Relaxed structures: P4/nmm PrSF(001) on F-43m InP(110)

3 cells of PrSF(001) on 2 of InP(110), with [100] along [1-10]; the film is strained by +4.8% and −1.2% in the plane and −1.8% along its normal. The learned potential PET-MAD placed the film on the substrate, for up to three pairs of terminations. DFT then relaxed up to 6 Å on each side of the interface, with the rest of the substrate held and the rest of the film rigid, and the same atoms of each slab alone.

The interface (18 F, 22 In, 22 P, 18 Pr and 18 S atoms), relaxed in r2SCAN+rVV10:
98
Lattice="4.162 0 0 0 11.772 0 0 0 56" pbc="T T F"
P 2.079 4.235 6.987
P 2.079 10.121 6.987
In 4.16 5.468 7.648
In 4.16 11.354 7.648
In 2.084 2.93 9.207
In 2.084 8.816 9.207
P 0.002 1.466 9.307
P 0.002 7.352 9.307
P 2.082 4.383 11.341
P 2.082 10.269 11.341
In 0.002 5.865 11.401
In 0.002 11.752 11.401
P 0 1.472 13.447
In 2.081 2.943 13.447
P 0 7.358 13.447
In 2.081 8.829 13.447
In 0 0 15.528
P 2.081 4.415 15.528
In 0 5.886 15.528
P 2.081 10.3 15.528
P 0 1.472 17.61
In 2.081 2.943 17.61
P 0 7.358 17.61
In 2.081 8.829 17.61
In 0 0 19.691
P 2.081 4.415 19.691
In 0 5.886 19.691
P 2.081 10.3 19.691
P 0 1.472 21.771
In 2.081 2.943 21.771
P 0 7.358 21.771
In 2.081 8.829 21.771
In 0 5.762 23.773
P 2.081 10.407 23.802
In 0 0.102 23.913
P 2.081 4.298 23.931
P 0 7.406 25.673
In 2.081 8.8 25.747
P 0 1.468 26.129
In 2.081 2.982 26.189
In 0.001 6.01 27.733
In 0 11.276 27.772
P 2.082 9.88 28.008
P 2.082 4.656 28.123
S 0.001 7.229 30.101
S 0.001 11.336 30.408
S 0.001 3.178 30.456
Pr 2.082 9.204 31.017
Pr 2.082 5.177 31.074
Pr 2.082 1.395 31.384
F 2.082 7.242 32.574
F 0.001 9.162 32.635
F 0.001 5.313 32.705
F 2.082 11.089 32.705
F 2.082 3.362 32.792
F 0.001 1.321 32.876
Pr 0.001 7.231 34.229
Pr 0.001 3.341 34.303
Pr 0.001 11.117 34.302
S 2.082 1.345 35.089
S 2.082 5.269 35.089
S 2.082 9.193 35.089
S 0.001 3.307 37.163
S 0.001 7.231 37.163
S 0.001 11.155 37.163
Pr 2.082 1.345 37.97
Pr 2.082 5.269 37.97
Pr 2.082 9.194 37.97
F 0.001 1.345 39.538
F 2.082 3.307 39.515
F 0.001 5.269 39.538
F 2.082 7.231 39.515
F 0.001 9.193 39.538
F 2.082 11.155 39.515
Pr 0.001 3.308 41.083
Pr 0.001 7.232 41.083
Pr 0.001 11.155 41.083
S 2.082 1.345 41.89
S 2.082 5.269 41.89
S 2.082 9.193 41.89
S 0.001 3.307 43.964
S 0.001 7.231 43.964
S 0.001 11.155 43.964
Pr 2.082 1.344 44.791
Pr 2.082 5.268 44.791
Pr 2.082 9.192 44.791
F 0.009 1.341 46.42
F 2.087 3.304 46.374
F 0.009 5.264 46.42
F 2.087 7.228 46.374
F 0.009 9.189 46.42
F 2.087 11.152 46.374
Pr 0.01 3.301 48.017
Pr 0.01 7.225 48.017
Pr 0.01 11.149 48.017
S 2.088 1.344 48.905
S 2.088 5.269 48.905
S 2.088 9.193 48.905

The strained slab of P4/nmm PrSF(001) alone (18 F, 18 Pr and 18 S atoms), relaxed in r2SCAN+rVV10:
54
Lattice="4.162 0 0 0 11.772 0 0 0 32" pbc="T T F"
S 0.002 3.33 6.732
S 0.002 7.254 6.732
S 0.002 11.178 6.732
Pr 2.083 1.368 7.626
Pr 2.083 5.292 7.626
Pr 2.083 9.216 7.626
F 0.003 1.368 9.22
F 2.083 3.33 9.166
F 0.003 5.292 9.22
F 2.083 7.254 9.166
F 0.003 9.216 9.22
F 2.083 11.178 9.166
Pr 0.003 3.33 10.746
Pr 0.003 7.254 10.746
Pr 0.003 11.178 10.746
S 2.083 1.368 11.561
S 2.083 5.292 11.561
S 2.083 9.216 11.561
S 0.003 3.33 13.635
S 0.003 7.254 13.635
S 0.003 11.178 13.635
Pr 2.084 1.368 14.442
Pr 2.084 5.292 14.442
Pr 2.084 9.216 14.442
F 0.002 1.368 16.01
F 2.083 3.33 15.987
F 0.002 5.292 16.01
F 2.083 7.254 15.987
F 0.002 9.216 16.01
F 2.083 11.178 15.987
Pr 0.003 3.33 17.555
Pr 0.003 7.254 17.555
Pr 0.003 11.178 17.555
S 2.083 1.368 18.362
S 2.083 5.292 18.362
S 2.083 9.216 18.362
S 0.003 3.33 20.436
S 0.003 7.254 20.436
S 0.003 11.178 20.436
Pr 2.084 1.366 21.263
Pr 2.084 5.29 21.263
Pr 2.084 9.214 21.263
F 2.089 3.326 22.846
F 2.089 7.25 22.846
F 2.089 11.174 22.846
F 0.011 1.363 22.892
F 0.011 5.287 22.892
F 0.011 9.211 22.892
Pr 0.012 3.324 24.489
Pr 0.012 7.248 24.489
Pr 0.012 11.172 24.489
S 2.09 1.367 25.377
S 2.09 5.291 25.377
S 2.09 9.215 25.377
